Relaxed structures from a DFT study of B on Si's site next to Sn on Si's site in SiO2 (P3221)

They can include metastable forms, forms that only their symmetry keeps from distorting, and reference structures, such as a clean host or a free molecule. Many lattices were held, and may come from another functional. Learned potentials proposed many of the starting structures, and made any amorphous part.

A supercell with the defect (1 B, 96 O, 46 Si and 1 Sn atoms, charge -1), relaxed in r2SCAN:
144
Lattice="-12.2981 4.2602 0 -2.4596 -12.7805 0 7.3788 4.2602 10.8321" pbc="T T T"
Si -6.015 -10.512 0
Si -8.608 -6.258 -0.001
B -13.594 -6.109 0.068
Si -8.484 2.242 0.062
O -12.148 -6.133 0.404
O -4.555 -10.226 0.599
O -9.546 -1.768 0.605
O -4.608 -1.764 0.624
O -11.947 2.44 0.616
O -6.988 2.372 0.648
O -7.165 -6.024 0.685
O -2.201 -5.987 0.691
O -4.674 -6.769 1.113
O -9.676 -6.721 1.106
O -2.132 -2.536 1.137
O -12.02 -2.455 1.162
O -7.08 -2.5 1.158
O -9.48 1.676 1.213
O -4.517 1.711 1.184
O -2.031 -10.785 1.265
Si -11.195 -6.478 1.644
Si -3.529 -10.684 1.775
Si -6.109 -6.522 1.8
Si -1.18 -6.511 1.826
Si -8.554 -2.272 1.777
Si -3.584 -2.248 1.783
Si -5.987 1.903 1.816
Si -10.953 1.957 1.808
O -11.593 -7.831 2.448
O -9.087 -3.653 2.407
O -11.491 0.576 2.441
O -1.616 0.689 2.387
O -6.612 -7.903 2.464
O -1.702 -7.868 2.505
O -4.136 -3.601 2.464
O -6.523 0.524 2.463
O -11.105 -5.294 2.777
O -5.998 -5.389 2.95
O -8.494 -1.15 2.941
O -3.474 -1.096 2.91
O -3.638 -9.601 2.991
O -1.088 -5.397 3
O 1.386 -1.173 2.965
O -5.957 3.025 2.976
Si -10.091 -4.282 3.512
Si -2.54 0.059 3.545
Si -7.538 -8.565 3.61
Si -2.657 -8.504 3.639
Si -0.128 -4.267 3.622
Si -5.079 -4.241 3.61
Si -7.549 -0.019 3.593
Si -10.004 4.264 3.606
O -8.546 -7.474 4.227
O -10.93 -3.106 4.238
O -1.038 -3.087 4.236
O -8.473 1.16 4.188
O -3.501 1.161 4.233
O -3.579 -7.363 4.314
O -6.037 -3.111 4.258
O 1.331 1.086 4.32
O -9.179 -4.985 4.651
O -1.587 -0.562 4.698
O -9.024 3.642 4.748
O -1.717 -9.161 4.783
O -4.141 -4.851 4.773
O 0.81 -4.873 4.795
O -6.681 -0.625 4.81
O -4.141 3.641 4.792
Si -8.593 -6.312 5.345
Si 1.331 -6.269 5.425
Si -6.081 -1.986 5.423
Si -1.102 -1.941 5.371
Si -8.526 2.246 5.39
Si 1.281 2.25 5.434
Si -3.606 2.256 5.419
Si -3.645 -6.225 5.456
O -7.111 -6.066 5.939
O -4.594 -1.682 5.965
O 0.345 -1.728 6.047
O -2.175 -6.002 6.086
O -9.509 -1.787 6.083
O -7.069 2.405 6.063
O -2.153 2.524 6.068
O 2.751 2.511 6.054
O 2.764 -2.519 6.55
O -2.123 -2.405 6.524
O 0.301 -6.765 6.573
O -4.663 -6.691 6.622
O -7.028 -2.495 6.634
O -4.606 1.719 6.573
O 0.304 1.778 6.633
O -7.089 6.011 6.567
Si -3.604 -2.222 7.132
Si -6.177 -6.556 7.179
Si -1.155 -6.522 7.226
Si 1.32 -2.266 7.218
Si -6.068 1.91 7.241
Si -1.168 2.018 7.243
Si 3.758 2.009 7.216
Si -8.497 -2.241 7.275
O -4.118 -3.637 7.678
O -4.212 4.778 7.728
O -1.683 -7.909 7.862
O -9.018 -3.651 7.865
O 0.772 -3.638 7.866
O -6.532 0.532 7.928
O -1.708 0.634 7.859
O 3.233 0.628 7.86
O -3.571 -1.137 8.333
O -6.309 -5.541 8.412
O -1.075 -5.415 8.397
O 3.836 -5.375 8.423
O 1.39 -1.154 8.39
O -6.035 3.048 8.394
O -1.114 3.136 8.411
O 3.846 3.128 8.378
Si 2.346 -8.525 9.029
Si -0.155 -4.26 9.041
Si -2.655 -0.001 9.007
Si 2.303 0.011 9.029
Si -5.089 4.22 8.968
Si -0.167 4.282 9.037
Si -7.477 -0.033 9.144
Sn -5.29 -4.072 9.171
O 3.861 -3.061 9.625
O -6.006 5.372 9.629
O 1.417 -7.37 9.664
O -1.101 -3.121 9.673
O -3.592 1.135 9.66
O 1.355 1.159 9.653
O -1.092 5.444 9.662
O -6.521 -2.78 9.796
O -4.123 3.648 10.136
O 0.77 -4.884 10.21
O -1.695 -0.61 10.153
O 3.229 -0.584 10.21
O 5.721 3.608 10.19
O 0.77 3.659 10.202
O -4.035 -4.826 10.433
O -6.644 -0.529 10.415
Si 3.75 -1.99 10.821
Si 6.259 2.221 10.806
Si -3.64 2.265 10.812
Si 1.302 2.27 10.828
